Relaxed structures from a DFT study of Al(CH3CH(CH2)CH3)Cl adsorbed on Al-terminated θ-CuAl2(001)

They can include metastable forms and reference structures, such as a clean host or a free molecule. Learned potentials proposed many of the starting structures, and made any amorphous part.

A slab (Al65C4ClCu24H9), relaxed in rev-vdW-DF2 with the first 48 atoms held:
103
Lattice="12.0884 0 0 0 12.0884 0 0 0 25" pbc="T T F"
Al 3.979 0.957 6
Al 10.023 0.957 6
Al 0.957 2.065 6
Al 7.001 2.065 6
Al 5.088 3.979 6
Al 11.132 3.979 6
Al 2.065 5.088 6
Al 8.11 5.088 6
Al 3.979 7.001 6
Al 10.023 7.001 6
Al 0.957 8.11 6
Al 7.001 8.11 6
Al 5.088 10.023 6
Al 11.132 10.023 6
Al 2.065 11.132 6
Al 8.11 11.132 6
Cu 0 0 7.218
Cu 6.044 0 7.218
Cu 3.022 3.022 7.218
Cu 9.066 3.022 7.218
Cu 0 6.044 7.218
Cu 6.044 6.044 7.218
Cu 3.022 9.066 7.218
Cu 9.066 9.066 7.218
Al 2.065 0.957 8.435
Al 8.11 0.957 8.435
Al 5.088 2.065 8.435
Al 11.132 2.065 8.435
Al 0.957 3.979 8.435
Al 7.001 3.979 8.435
Al 3.979 5.088 8.435
Al 10.023 5.088 8.435
Al 2.065 7.001 8.435
Al 8.11 7.001 8.435
Al 5.088 8.11 8.435
Al 11.132 8.11 8.435
Al 0.957 10.023 8.435
Al 7.001 10.023 8.435
Al 3.979 11.132 8.435
Al 10.023 11.132 8.435
Cu 0 0 9.653
Cu 6.044 0 9.653
Cu 3.022 3.022 9.653
Cu 9.066 3.022 9.653
Cu 0 6.044 9.653
Cu 6.044 6.044 9.653
Cu 3.022 9.066 9.653
Cu 9.066 9.066 9.653
Al 3.957 0.963 10.809
Al 10.017 0.95 10.825
Al 0.947 2.085 10.811
Al 6.96 2.111 10.803
Al 5.043 4.026 10.85
Al 11.151 3.968 10.81
Al 8.127 5.102 10.798
Al 10.028 6.979 10.809
Al 1.002 8.067 10.846
Al 7 8.124 10.82
Al 5.103 10.023 10.82
Al 11.176 9.984 10.803
Al 2.08 11.15 10.798
Al 8.126 11.149 10.809
Al 2.074 5.096 10.925
Al 3.947 6.969 10.863
Cu 6.034 0.025 12.12
Cu 9.057 3.015 12.116
Cu 2.996 3.057 12.146
Cu 0.032 6.017 12.143
Cu 6.052 6.068 12.12
Cu 3.046 9.075 12.119
Cu 9.091 9.057 12.12
Cu 12.082 12.078 12.116
Al 8.135 0.921 13.089
Al 2.047 0.97 13.129
Al 5.109 2.091 13.1
Al 11.199 2.132 13.061
Al 7.012 3.971 13.101
Al 10.035 5.069 13.128
Al 8.186 6.946 13.091
Al 11.158 8.13 13.099
Al 5.181 8.204 13.06
Al 0.948 10.031 13.1
Al 7.024 10.047 13.121
Al 3.922 11.209 13.09
Al 9.987 11.158 13.089
Al 0.952 3.974 13.316
Al 4.314 4.82 13.424
Al 1.801 7.328 13.41
Al 2.947 5.975 15.328
Cl 1.308 4.331 15.64
H 5.772 7.05 15.733
H 3.857 8.856 15.691
C 5.828 7.218 16.826
C 3.986 8.944 16.786
H 6.584 8 17
H 4.709 9.754 16.969
C 3.424 6.504 17.189
H 3.014 9.249 17.204
H 6.19 6.282 17.28
C 4.462 7.619 17.385
H 3.76 5.58 17.694
H 2.47 6.785 17.673
H 4.59 7.78 18.474

A slab (Al65C4ClCu24H9), relaxed in rev-vdW-DF2 with the first 48 atoms held:
103
Lattice="12.0884 0 0 0 12.0884 0 0 0 25" pbc="T T F"
Al 3.979 0.957 6
Al 10.023 0.957 6
Al 0.957 2.065 6
Al 7.001 2.065 6
Al 5.088 3.979 6
Al 11.132 3.979 6
Al 2.065 5.088 6
Al 8.11 5.088 6
Al 3.979 7.001 6
Al 10.023 7.001 6
Al 0.957 8.11 6
Al 7.001 8.11 6
Al 5.088 10.023 6
Al 11.132 10.023 6
Al 2.065 11.132 6
Al 8.11 11.132 6
Cu 0 0 7.218
Cu 6.044 0 7.218
Cu 3.022 3.022 7.218
Cu 9.066 3.022 7.218
Cu 0 6.044 7.218
Cu 6.044 6.044 7.218
Cu 3.022 9.066 7.218
Cu 9.066 9.066 7.218
Al 2.065 0.957 8.435
Al 8.11 0.957 8.435
Al 5.088 2.065 8.435
Al 11.132 2.065 8.435
Al 0.957 3.979 8.435
Al 7.001 3.979 8.435
Al 3.979 5.088 8.435
Al 10.023 5.088 8.435
Al 2.065 7.001 8.435
Al 8.11 7.001 8.435
Al 5.088 8.11 8.435
Al 11.132 8.11 8.435
Al 0.957 10.023 8.435
Al 7.001 10.023 8.435
Al 3.979 11.132 8.435
Al 10.023 11.132 8.435
Cu 0 0 9.653
Cu 6.044 0 9.653
Cu 3.022 3.022 9.653
Cu 9.066 3.022 9.653
Cu 0 6.044 9.653
Cu 6.044 6.044 9.653
Cu 3.022 9.066 9.653
Cu 9.066 9.066 9.653
Al 3.957 0.962 10.809
Al 10.017 0.95 10.825
Al 0.946 2.085 10.811
Al 6.961 2.111 10.803
Al 5.044 4.025 10.848
Al 11.151 3.968 10.811
Al 8.127 5.102 10.798
Al 10.029 6.979 10.809
Al 1.003 8.066 10.848
Al 7 8.125 10.82
Al 5.102 10.023 10.82
Al 11.177 9.983 10.803
Al 2.08 11.149 10.798
Al 8.126 11.148 10.809
Al 2.074 5.096 10.925
Al 3.947 6.969 10.863
Cu 6.034 0.025 12.12
Cu 9.056 3.015 12.116
Cu 2.995 3.055 12.145
Cu 0.033 6.017 12.144
Cu 6.052 6.068 12.12
Cu 3.046 9.074 12.12
Cu 9.091 9.056 12.12
Cu 12.082 12.078 12.116
Al 8.135 0.921 13.089
Al 2.047 0.969 13.129
Al 5.108 2.091 13.1
Al 11.199 2.132 13.061
Al 7.011 3.971 13.101
Al 10.036 5.069 13.129
Al 8.187 6.945 13.091
Al 11.157 8.13 13.1
Al 5.181 8.204 13.061
Al 0.948 10.033 13.101
Al 7.024 10.047 13.122
Al 3.923 11.208 13.091
Al 9.987 11.157 13.089
Al 0.951 3.973 13.316
Al 4.311 4.82 13.418
Al 1.798 7.333 13.417
Al 2.95 5.972 15.327
Cl 1.308 4.33 15.64
H 5.797 6.985 15.711
H 3.925 8.831 15.714
C 5.87 7.132 16.805
C 4.071 8.903 16.809
H 6.648 7.891 16.984
H 4.817 9.693 16.99
H 6.211 6.179 17.239
C 3.452 6.474 17.188
H 3.112 9.228 17.244
C 4.52 7.56 17.386
H 3.768 5.536 17.68
H 2.51 6.774 17.685
H 4.665 7.704 18.476

A slab (Al65C4ClCu24H9), relaxed in rev-vdW-DF2 with the first 48 atoms held:
103
Lattice="12.0884 0 0 0 12.0884 0 0 0 25" pbc="T T F"
Al 3.979 0.957 6
Al 10.023 0.957 6
Al 0.957 2.065 6
Al 7.001 2.065 6
Al 5.088 3.979 6
Al 11.132 3.979 6
Al 2.065 5.088 6
Al 8.11 5.088 6
Al 3.979 7.001 6
Al 10.023 7.001 6
Al 0.957 8.11 6
Al 7.001 8.11 6
Al 5.088 10.023 6
Al 11.132 10.023 6
Al 2.065 11.132 6
Al 8.11 11.132 6
Cu 0 0 7.218
Cu 6.044 0 7.218
Cu 3.022 3.022 7.218
Cu 9.066 3.022 7.218
Cu 0 6.044 7.218
Cu 6.044 6.044 7.218
Cu 3.022 9.066 7.218
Cu 9.066 9.066 7.218
Al 2.065 0.957 8.435
Al 8.11 0.957 8.435
Al 5.088 2.065 8.435
Al 11.132 2.065 8.435
Al 0.957 3.979 8.435
Al 7.001 3.979 8.435
Al 3.979 5.088 8.435
Al 10.023 5.088 8.435
Al 2.065 7.001 8.435
Al 8.11 7.001 8.435
Al 5.088 8.11 8.435
Al 11.132 8.11 8.435
Al 0.957 10.023 8.435
Al 7.001 10.023 8.435
Al 3.979 11.132 8.435
Al 10.023 11.132 8.435
Cu 0 0 9.653
Cu 6.044 0 9.653
Cu 3.022 3.022 9.653
Cu 9.066 3.022 9.653
Cu 0 6.044 9.653
Cu 6.044 6.044 9.653
Cu 3.022 9.066 9.653
Cu 9.066 9.066 9.653
Al 9.984 0.938 10.768
Al 3.965 0.954 10.826
Al 0.948 2.08 10.817
Al 6.983 2.094 10.795
Al 5.095 3.985 10.824
Al 11.136 3.969 10.812
Al 2.074 5.101 10.819
Al 8.126 5.105 10.784
Al 3.969 6.999 10.81
Al 10.008 6.993 10.821
Al 0.943 8.113 10.797
Al 5.115 10.009 10.802
Al 11.134 9.995 10.823
Al 2.084 11.144 10.806
Al 7.022 8.122 10.905
Al 8.07 11.104 10.869
Cu 6.012 0.05 12.106
Cu 3.022 3.028 12.135
Cu 9.063 3.01 12.096
Cu 12.083 6.027 12.119
Cu 6.031 6.071 12.133
Cu 3.006 9.066 12.096
Cu 0.027 12.086 12.108
Cu 9.047 9.04 12.238
Al 9.984 11.323 13.01
Al 2.13 0.898 13.093
Al 8.055 0.995 13.126
Al 11.139 2.069 13.092
Al 5.15 2.171 13.089
Al 0.907 3.923 13.097
Al 7.03 4.01 13.117
Al 9.98 5.1 13.063
Al 3.916 5.152 13.098
Al 2.054 7.004 13.114
Al 11.183 8.093 13.132
Al 5.101 8.2 13.066
Al 0.925 9.975 13.075
Al 3.974 11.114 13.124
Al 8.081 6.866 13.259
Al 6.865 10.197 13.31
Al 8.87 9.341 14.759
Cl 7.855 7.373 15.572
H 11.895 9.886 15.786
H 11.047 7.548 15.981
H 9.776 11.161 16.288
C 9.825 10.059 16.36
C 11.267 9.622 16.662
C 11.377 8.113 16.872
H 0.325 7.812 17.089
H 9.17 9.78 17.21
H 10.742 7.788 17.713
H 11.79 11.467 17.709
C 11.829 10.379 17.87
H 0.788 10.1 18.064
H 11.245 10.153 18.777

A slab (Al65C4ClCu24H9), relaxed in rev-vdW-DF2 with the first 48 atoms held:
103
Lattice="12.0884 0 0 0 12.0884 0 0 0 25" pbc="T T F"
Al 3.979 0.957 6
Al 10.023 0.957 6
Al 0.957 2.065 6
Al 7.001 2.065 6
Al 5.088 3.979 6
Al 11.132 3.979 6
Al 2.065 5.088 6
Al 8.11 5.088 6
Al 3.979 7.001 6
Al 10.023 7.001 6
Al 0.957 8.11 6
Al 7.001 8.11 6
Al 5.088 10.023 6
Al 11.132 10.023 6
Al 2.065 11.132 6
Al 8.11 11.132 6
Cu 0 0 7.218
Cu 6.044 0 7.218
Cu 3.022 3.022 7.218
Cu 9.066 3.022 7.218
Cu 0 6.044 7.218
Cu 6.044 6.044 7.218
Cu 3.022 9.066 7.218
Cu 9.066 9.066 7.218
Al 2.065 0.957 8.435
Al 8.11 0.957 8.435
Al 5.088 2.065 8.435
Al 11.132 2.065 8.435
Al 0.957 3.979 8.435
Al 7.001 3.979 8.435
Al 3.979 5.088 8.435
Al 10.023 5.088 8.435
Al 2.065 7.001 8.435
Al 8.11 7.001 8.435
Al 5.088 8.11 8.435
Al 11.132 8.11 8.435
Al 0.957 10.023 8.435
Al 7.001 10.023 8.435
Al 3.979 11.132 8.435
Al 10.023 11.132 8.435
Cu 0 0 9.653
Cu 6.044 0 9.653
Cu 3.022 3.022 9.653
Cu 9.066 3.022 9.653
Cu 0 6.044 9.653
Cu 6.044 6.044 9.653
Cu 3.022 9.066 9.653
Cu 9.066 9.066 9.653
Al 10.002 0.942 10.798
Al 0.99 2.028 10.832
Al 6.982 2.072 10.81
Al 11.166 3.939 10.806
Al 5.099 3.957 10.809
Al 2.086 5.082 10.81
Al 8.114 5.091 10.829
Al 3.964 6.982 10.799
Al 10.005 6.982 10.809
Al 0.946 8.11 10.827
Al 6.958 8.148 10.802
Al 11.136 10.006 10.824
Al 5.042 10.065 10.849
Al 8.102 11.152 10.809
Al 3.968 0.946 10.925
Al 2.095 11.159 10.867
Cu 6.009 0.024 12.146
Cu 3.052 2.992 12.137
Cu 9.074 3.027 12.118
Cu 0.01 6.018 12.122
Cu 6.052 6.046 12.117
Cu 3.003 9.054 12.121
Cu 9.047 9.074 12.121
Cu 12.071 12.06 12.113
Al 8.089 0.977 13.135
Al 11.131 2.075 13.095
Al 0.94 3.946 13.101
Al 6.923 3.894 13.062
Al 3.994 5.074 13.127
Al 9.996 5.122 13.093
Al 2.119 6.924 13.097
Al 8.145 6.975 13.09
Al 5.106 8.095 13.096
Al 11.12 8.091 13.118
Al 0.879 9.94 13.089
Al 6.984 10.001 13.101
Al 9.94 11.192 13.09
Al 5.077 2.055 13.334
Al 1.771 1.185 13.353
Al 4.265 10.78 13.426
Al 3.056 0.027 15.299
Cl 4.676 1.691 15.654
H 12.078 12.039 15.711
H 1.292 1.96 16.692
H 11.895 10.554 16.679
C 11.978 11.651 16.742
H 2.306 10.368 16.994
C 2.401 11.467 17.063
H 11.034 12.041 17.153
C 1.089 12.074 17.593
C 1.171 1.51 17.694
H 3.223 11.657 17.778
H 0.256 1.933 18.137
H 2.028 1.828 18.308
H 0.922 11.68 18.615

A slab (Al65C4ClCu24H9), relaxed in rev-vdW-DF2 with the first 48 atoms held:
103
Lattice="12.0884 0 0 0 12.0884 0 0 0 25" pbc="T T F"
Al 3.979 0.957 6
Al 10.023 0.957 6
Al 0.957 2.065 6
Al 7.001 2.065 6
Al 5.088 3.979 6
Al 11.132 3.979 6
Al 2.065 5.088 6
Al 8.11 5.088 6
Al 3.979 7.001 6
Al 10.023 7.001 6
Al 0.957 8.11 6
Al 7.001 8.11 6
Al 5.088 10.023 6
Al 11.132 10.023 6
Al 2.065 11.132 6
Al 8.11 11.132 6
Cu 0 0 7.218
Cu 6.044 0 7.218
Cu 3.022 3.022 7.218
Cu 9.066 3.022 7.218
Cu 0 6.044 7.218
Cu 6.044 6.044 7.218
Cu 3.022 9.066 7.218
Cu 9.066 9.066 7.218
Al 2.065 0.957 8.435
Al 8.11 0.957 8.435
Al 5.088 2.065 8.435
Al 11.132 2.065 8.435
Al 0.957 3.979 8.435
Al 7.001 3.979 8.435
Al 3.979 5.088 8.435
Al 10.023 5.088 8.435
Al 2.065 7.001 8.435
Al 8.11 7.001 8.435
Al 5.088 8.11 8.435
Al 11.132 8.11 8.435
Al 0.957 10.023 8.435
Al 7.001 10.023 8.435
Al 3.979 11.132 8.435
Al 10.023 11.132 8.435
Cu 0 0 9.653
Cu 6.044 0 9.653
Cu 3.022 3.022 9.653
Cu 9.066 3.022 9.653
Cu 0 6.044 9.653
Cu 6.044 6.044 9.653
Cu 3.022 9.066 9.653
Cu 9.066 9.066 9.653
Al 3.964 0.939 10.798
Al 10.006 0.939 10.81
Al 0.942 2.068 10.823
Al 6.958 2.103 10.804
Al 5.044 4.019 10.843
Al 11.133 3.965 10.824
Al 8.106 5.108 10.809
Al 10.006 6.986 10.8
Al 0.997 8.067 10.843
Al 6.982 8.12 10.812
Al 5.098 10.004 10.812
Al 11.17 9.981 10.804
Al 2.086 11.127 10.809
Al 8.115 11.137 10.827
Al 2.095 5.118 10.868
Al 3.97 6.991 10.924
Cu 6.051 0.007 12.117
Cu 2.997 3.014 12.12
Cu 9.043 3.029 12.12
Cu 12.076 6.021 12.118
Cu 6.015 6.072 12.143
Cu 3.051 9.035 12.143
Cu 9.075 9.072 12.118
Cu 0.009 12.066 12.121
Al 2.12 0.883 13.093
Al 8.145 0.929 13.091
Al 5.1 2.056 13.096
Al 11.116 2.05 13.12
Al 0.871 3.899 13.086
Al 6.98 3.959 13.1
Al 9.952 5.136 13.099
Al 8.102 7.013 13.127
Al 11.127 8.123 13.098
Al 6.928 9.95 13.064
Al 0.94 9.999 13.101
Al 3.994 11.121 13.13
Al 9.997 11.166 13.091
Al 5.087 8.108 13.327
Al 4.255 4.754 13.404
Al 1.744 7.258 13.394
Al 3.099 6.104 15.301
Cl 4.717 7.737 15.67
H 2.955 3.049 15.839
H 0.805 4.37 15.858
H 1.579 2.092 16.447
C 2.218 2.966 16.655
C 1.387 4.242 16.8
C 2.288 5.477 16.998
H 1.694 6.322 17.392
H 2.774 2.763 17.586
H 11.796 3.221 17.762
H 3.062 5.263 17.757
C 0.362 4.093 17.928
H 11.814 4.987 18.007
H 0.873 3.956 18.895
